Relaxed point defects in Tl16ULa7Cl40 (Cm)

Each is one defect in a periodic cell, named by the atoms that it adds and removes. Nearby atoms may have rearranged, and its site needn't be the most stable one. Unless it was free, the lattice is the bulk crystal's, which may come from another functional.

One Cl vacancy (Cl39La7Tl16U, net moment 4 μB), relaxed in r2SCAN+rVV10:
63
Lattice="-7.9901 -8.9497 -0.0059 -7.9901 8.9497 -0.0059 -15.9896 0 -12.6228" pbc="T T T"
Cl -31.456 0 -12.579
La -28.613 0 -12.56
Cl -23.464 0 -12.575
La -20.626 0 -12.532
Cl -21.384 -6.336 -11.667
Cl -21.394 -2.648 -11.7
Cl -21.394 2.648 -11.7
Cl -21.384 6.336 -11.667
Tl -24.475 -2.154 -10.482
Tl -16.508 -2.167 -10.497
Tl -24.475 2.154 -10.482
Tl -16.508 2.167 -10.497
Cl -27.013 0 -10.25
Cl -19.045 0 -10.234
Cl -18.744 -4.531 -9.955
Cl -18.744 4.531 -9.955
Cl -22.691 0 -8.98
Cl -14.767 0 -8.924
Cl -15.006 -4.419 -8.694
Cl -15.006 4.419 -8.694
Tl -20.494 -2.374 -8.478
Tl -20.494 2.374 -8.478
Tl -12.464 -2.127 -8.261
Tl -12.464 2.127 -8.261
Cl -17.342 -7.131 -7.236
Cl -17.41 -1.833 -7.242
Cl -17.41 1.833 -7.242
Cl -17.342 7.131 -7.236
Cl -19.446 -4.501 -6.381
La -16.606 -4.471 -6.413
Cl -19.446 4.501 -6.381
La -16.606 4.471 -6.413
Cl -20.489 0 -6.269
La -23.304 0 -6.213
U -15.498 0 -6.236
Cl -14.586 -6.288 -5.394
Cl -14.614 -2.554 -5.398
Cl -14.614 2.554 -5.398
Cl -14.586 6.288 -5.394
Tl -11.552 -1.991 -4.361
Tl -11.552 1.991 -4.361
Tl -11.535 -6.762 -4.163
Tl -11.535 6.762 -4.163
Cl -17.005 0 -3.94
Cl -8.931 0 -3.917
Cl -9.292 -4.436 -3.668
Cl -9.292 4.436 -3.668
Cl -13.329 0 -2.703
Cl -5.293 0 -2.675
Cl -12.965 -4.409 -2.43
Cl -12.965 4.409 -2.43
Tl -15.535 -2.332 -2.152
Tl -15.535 2.332 -2.152
Tl -7.512 -2.339 -2.14
Tl -7.512 2.339 -2.14
Cl -10.64 -1.825 -0.995
Cl -10.64 1.825 -0.995
Cl -10.642 -7.094 -0.947
Cl -10.642 7.094 -0.947
Cl -8.565 -4.462 -0.061
La -11.408 -4.442 -0.104
La -11.408 4.442 -0.104
Cl -8.565 4.462 -0.061
